Relaxed structures from a DFT study of these cases:
- Zn in place of one Si atom in the top plane of the Si-terminated MnP-type RhSi(011) surface; axes b < a < c
- Zn in place of one Si atom 1.4 Å below the Si-terminated MnP-type RhSi(011) surface; axes b < a < c
- Zn in place of one Si atom 2.6 Å below the Si-terminated MnP-type RhSi(011) surface; axes b < a < c
- Zn in place of one Si atom 4.2 Å below the Si-terminated MnP-type RhSi(011) surface; axes b < a < c

They can include metastable forms, forms that only their symmetry keeps from distorting, and reference structures, such as a clean host or a free molecule. Many lattices were held, and may come from another functional. Learned potentials proposed many of the starting structures, and made any amorphous part.

A slab (32 Rh, 31 Si and 1 Zn atoms), relaxed in rev-vdW-DF2 with the first 20 atoms held:
64
Lattice="9.0261 0 0 -2.1576 8.7645 0 0 0 23.6" pbc="T T F"
Si 0.008 1.305 5.5
Si 6.682 4.062 5.5
Si 3.442 5.688 5.5
Si 1.09 8.444 5.5
Rh -0.078 3.615 6.226
Rh 4.418 3.594 6.226
Rh -1.174 7.976 6.226
Rh 3.356 7.998 6.226
Rh 2.271 1.739 6.491
Rh 6.801 1.761 6.491
Rh 1.209 6.143 6.491
Rh 5.705 6.121 6.491
Si 4.537 1.292 7.217
Si 2.185 4.05 7.217
Si -1.054 5.675 7.217
Si 5.619 8.432 7.217
Si 1.077 0.468 8.293
Si 7.751 3.225 8.293
Si 4.511 4.85 8.293
Si 2.159 7.607 8.293
Rh 5.5 2.735 9.049
Rh 1.021 2.768 9.06
Rh -0.093 7.116 9.055
Rh 4.457 7.151 9.053
Rh 3.342 0.877 9.272
Rh 7.898 0.925 9.274
Rh 2.307 5.307 9.28
Rh 6.782 5.261 9.286
Si 5.636 0.45 9.979
Si 3.263 3.186 10.002
Si 0.044 4.829 9.995
Si 6.698 7.579 10.008
Si -0.208 2.387 11.108
Si 5.575 4.028 11.097
Si 3.224 6.776 11.1
Si -0.021 8.402 11.1
Rh 2.057 1.949 11.836
Rh 6.541 1.923 11.8
Rh 0.95 6.302 11.81
Rh 5.487 6.342 11.83
Rh 4.398 0.066 11.979
Rh 8.94 0.103 12.028
Rh 7.832 4.445 12.007
Rh 3.344 4.488 12.015
Si 4.314 2.376 12.762
Si 1.087 3.99 12.812
Si -1.266 6.767 12.771
Si 4.498 8.401 12.797
Si 6.759 3.151 13.93
Si 1.203 7.531 13.938
Si 0.94 1.494 14.029
Si 4.33 5.824 13.959
Rh 3.289 1.04 14.466
Rh 7.671 0.967 14.55
Rh 2.044 5.391 14.487
Rh 6.694 5.498 14.516
Rh 4.568 3.571 14.743
Rh -0.112 3.544 14.771
Rh -1.059 7.963 14.792
Rh 3.426 7.916 14.856
Si 5.699 7.483 15.328
Si 5.454 1.482 15.36
Si -0.098 5.845 15.353
Zn 2.251 3.111 15.643

A slab (32 Rh, 31 Si and 1 Zn atoms), relaxed in rev-vdW-DF2 with the first 20 atoms held:
64
Lattice="9.0261 0 0 -2.1576 8.7645 0 0 0 23.6" pbc="T T F"
Si 0.008 1.305 5.5
Si 6.682 4.062 5.5
Si 3.442 5.688 5.5
Si 1.09 8.444 5.5
Rh -0.078 3.615 6.226
Rh 4.418 3.594 6.226
Rh -1.174 7.976 6.226
Rh 3.356 7.998 6.226
Rh 2.271 1.739 6.491
Rh 6.801 1.761 6.491
Rh 1.209 6.143 6.491
Rh 5.705 6.121 6.491
Si 4.537 1.292 7.217
Si 2.185 4.05 7.217
Si -1.054 5.675 7.217
Si 5.619 8.432 7.217
Si 1.077 0.468 8.293
Si 7.751 3.225 8.293
Si 4.511 4.85 8.293
Si 2.159 7.607 8.293
Rh 1.01 2.778 9.045
Rh 5.503 2.732 9.06
Rh -0.094 7.111 9.056
Rh 4.45 7.151 9.053
Rh 3.348 0.872 9.256
Rh 7.893 0.928 9.269
Rh 2.302 5.311 9.277
Rh 6.78 5.253 9.28
Si 5.632 0.45 9.999
Si 3.275 3.194 9.984
Si 0.037 4.829 10.01
Si 6.694 7.557 9.979
Si -0.206 2.384 11.121
Si 5.588 4.013 11.117
Si 3.227 6.768 11.108
Si -0.021 8.405 11.106
Rh 2.104 1.971 11.725
Rh 6.547 1.915 11.838
Rh 0.951 6.307 11.823
Rh 5.495 6.327 11.832
Rh 8.91 0.091 11.943
Rh 4.399 0.06 12.01
Rh 7.847 4.446 12.042
Rh 3.357 4.486 12.013
Si 4.303 2.367 12.789
Si 1.097 3.988 12.789
Si -1.275 6.802 12.818
Si 4.506 8.376 12.81
Zn 0.915 1.367 13.907
Si 6.785 3.13 13.967
Si 4.374 5.8 13.965
Si 1.206 7.501 13.953
Rh 6.7 5.447 14.548
Rh 7.602 0.931 14.589
Rh 3.355 1.044 14.578
Rh 2.113 5.301 14.555
Rh -0.039 3.543 14.838
Rh 4.532 3.55 14.823
Rh 3.413 7.85 14.85
Rh -0.994 7.849 14.934
Si 2.243 3.03 15.268
Si 5.487 1.44 15.403
Si -0.063 5.793 15.375
Si 5.714 7.458 15.351

A slab (32 Rh, 31 Si and 1 Zn atoms), relaxed in rev-vdW-DF2 with the first 20 atoms held:
64
Lattice="9.0261 0 0 -2.1576 8.7645 0 0 0 23.6" pbc="T T F"
Si 0.008 1.305 5.5
Si 6.682 4.062 5.5
Si 3.442 5.688 5.5
Si 1.09 8.444 5.5
Rh -0.078 3.615 6.226
Rh 4.418 3.594 6.226
Rh -1.174 7.976 6.226
Rh 3.356 7.998 6.226
Rh 2.271 1.739 6.491
Rh 6.801 1.761 6.491
Rh 1.209 6.143 6.491
Rh 5.705 6.121 6.491
Si 4.537 1.292 7.217
Si 2.185 4.05 7.217
Si -1.054 5.675 7.217
Si 5.619 8.432 7.217
Si 1.077 0.468 8.293
Si 7.751 3.225 8.293
Si 4.511 4.85 8.293
Si 2.159 7.607 8.293
Rh 4.454 7.156 9.044
Rh 5.504 2.733 9.055
Rh 1.011 2.774 9.053
Rh -0.093 7.119 9.067
Rh 3.348 0.874 9.261
Rh 7.896 0.929 9.268
Rh 2.307 5.308 9.266
Rh 6.781 5.262 9.284
Si 5.633 0.451 9.989
Si 3.256 3.177 9.997
Si 0.038 4.825 9.99
Si 6.694 7.582 10.005
Si -0.185 2.366 11.143
Si 5.586 4.021 11.095
Si 3.229 6.782 11.09
Si -0.019 8.424 11.124
Rh 6.56 1.911 11.807
Rh 2.105 1.979 11.799
Rh 0.961 6.299 11.784
Rh 5.492 6.337 11.812
Rh 4.391 0.072 12.008
Rh 8.947 0.098 11.984
Rh 7.837 4.45 12.022
Rh 3.367 4.497 11.988
Si 1.099 3.984 12.72
Si 4.308 2.373 12.757
Si -1.271 6.788 12.774
Si 4.527 8.404 12.774
Si 6.748 3.144 13.923
Si 4.359 5.833 13.93
Si 1.162 7.54 13.898
Rh 3.237 1.077 14.539
Rh 2.079 5.363 14.466
Rh 6.674 5.463 14.508
Rh 7.582 1.009 14.603
Rh -0.065 3.554 14.728
Rh 4.511 3.576 14.767
Rh 3.389 7.891 14.782
Rh -1 7.841 14.885
Si 2.234 3.115 15.082
Si 5.411 1.45 15.344
Si -0.091 5.785 15.341
Si 5.703 7.5 15.276
Zn 0.749 1.337 15.745

A slab (32 Rh, 31 Si and 1 Zn atoms), relaxed in rev-vdW-DF2 with the first 20 atoms held:
64
Lattice="9.0261 0 0 -2.1576 8.7645 0 0 0 23.6" pbc="T T F"
Si 0.008 1.305 5.5
Si 6.682 4.062 5.5
Si 3.442 5.688 5.5
Si 1.09 8.444 5.5
Rh -0.078 3.615 6.226
Rh 4.418 3.594 6.226
Rh -1.174 7.976 6.226
Rh 3.356 7.998 6.226
Rh 2.271 1.739 6.491
Rh 6.801 1.761 6.491
Rh 1.209 6.143 6.491
Rh 5.705 6.121 6.491
Si 4.537 1.292 7.217
Si 2.185 4.05 7.217
Si -1.054 5.675 7.217
Si 5.619 8.432 7.217
Si 1.077 0.468 8.293
Si 7.751 3.225 8.293
Si 4.511 4.85 8.293
Si 2.159 7.607 8.293
Rh 1.013 2.783 9.025
Rh 5.505 2.729 9.075
Rh -0.091 7.108 9.061
Rh 4.451 7.159 9.056
Rh 3.345 0.877 9.276
Rh 7.895 0.927 9.26
Rh 2.3 5.315 9.257
Rh 6.776 5.25 9.275
Si 5.627 0.458 10.02
Si 3.278 3.182 10.012
Si 0.038 4.832 9.999
Si 6.702 7.567 9.99
Si -0.232 2.384 11.074
Si 5.552 4.005 11.146
Si 3.196 6.78 11.09
Si 0 8.411 11.103
Rh 1.994 1.978 11.717
Rh 6.589 1.901 11.79
Rh 0.917 6.296 11.823
Rh 5.493 6.337 11.799
Rh 4.405 0 12.039
Rh 8.956 0.079 12.001
Rh 7.828 4.432 12.017
Rh 3.3 4.568 11.953
Si 1.096 3.988 12.758
Si -1.284 6.752 12.787
Si 4.536 8.389 12.75
Zn 4.27 2.4 12.873
Si 1.011 1.421 13.915
Si 4.379 5.722 13.938
Si 6.753 3.136 13.955
Si 1.2 7.535 13.969
Rh 7.719 0.947 14.5
Rh 2.108 5.322 14.519
Rh 6.724 5.44 14.567
Rh 3.265 1.023 14.772
Rh -0.007 3.51 14.77
Rh -1.062 7.934 14.824
Rh 3.441 7.889 14.76
Rh 4.55 3.582 15.073
Si 5.52 1.444 15.321
Si -0.083 5.823 15.325
Si 5.69 7.448 15.285
Si 2.271 3.076 15.359

A slab (32 Rh, 31 Si and 1 Zn atoms), relaxed in rev-vdW-DF2 with the first 20 atoms held:
64
Lattice="9.0261 0 0 -2.1576 8.7645 0 0 0 23.6" pbc="T T F"
Si 0.008 1.305 5.5
Si 6.682 4.062 5.5
Si 3.442 5.688 5.5
Si 1.09 8.444 5.5
Rh -0.078 3.615 6.226
Rh 4.418 3.594 6.226
Rh -1.174 7.976 6.226
Rh 3.356 7.998 6.226
Rh 2.271 1.739 6.491
Rh 6.801 1.761 6.491
Rh 1.209 6.143 6.491
Rh 5.705 6.121 6.491
Si 4.537 1.292 7.217
Si 2.185 4.05 7.217
Si -1.054 5.675 7.217
Si 5.619 8.432 7.217
Si 1.077 0.468 8.293
Si 7.751 3.225 8.293
Si 4.511 4.85 8.293
Si 2.159 7.607 8.293
Rh 5.483 2.69 8.977
Rh 1.017 2.772 9.06
Rh -0.094 7.119 9.055
Rh 4.449 7.151 9.071
Rh 6.773 5.277 9.187
Rh 3.324 0.876 9.272
Rh 7.894 0.925 9.27
Rh 2.296 5.302 9.289
Si 5.623 0.463 9.987
Si 3.287 3.192 10.014
Si -0.001 4.835 10.003
Si 6.69 7.562 9.999
Si -0.242 2.405 11.086
Zn 5.554 4.092 11.093
Si 3.182 6.776 11.098
Si -0.04 8.436 11.09
Rh 6.542 1.872 11.796
Rh 2.029 1.982 11.812
Rh 0.909 6.341 11.791
Rh 5.438 6.452 11.849
Rh 4.366 0.072 11.996
Rh 8.944 0.13 12.016
Rh 7.88 4.434 12.069
Rh 3.247 4.522 12.053
Si 4.307 2.392 12.708
Si 1.058 4.034 12.811
Si -1.304 6.767 12.757
Si 4.485 8.437 12.788
Si 0.882 1.456 13.949
Si 6.738 3.169 13.898
Si 4.292 5.847 13.934
Si 1.144 7.537 13.938
Rh 3.227 1.1 14.503
Rh 6.645 5.483 14.513
Rh 7.645 0.98 14.565
Rh 2.043 5.361 14.611
Rh 4.463 3.592 14.728
Rh -0.074 3.544 14.82
Rh 3.357 7.943 14.807
Rh -1.125 7.968 14.784
Si 5.445 1.505 15.297
Si 2.208 3.09 15.332
Si -0.164 5.868 15.323
Si 5.631 7.485 15.322
